Relaxed crystal structures

Cr2MnB4 (Immm), relaxed in PBEsol:
{"group": "Immm", "cell": {"a": 2.92, "b": 12.88, "c": 2.89}, "sites": [["Mn", "2a", 0, 0, 0], ["Cr", "4h", 0, 0.314, 0.5], ["B", "4h", 0, 0.1403, 0.5], ["B", "4g", 0, 0.4341, 0]]}

CrCoB2 (Amm2), relaxed in PBEsol:
{"group": "Amm2", "cell": {"a": 2.912, "b": 2.909, "c": 7.479}, "sites": [["Cr", "2a", 0, 0, 0.146], ["B", "2a", 0, 0, 0.4317], ["Co", "2b", 0.5, 0, 0.8649], ["B", "2b", 0.5, 0, 0.5722]]}
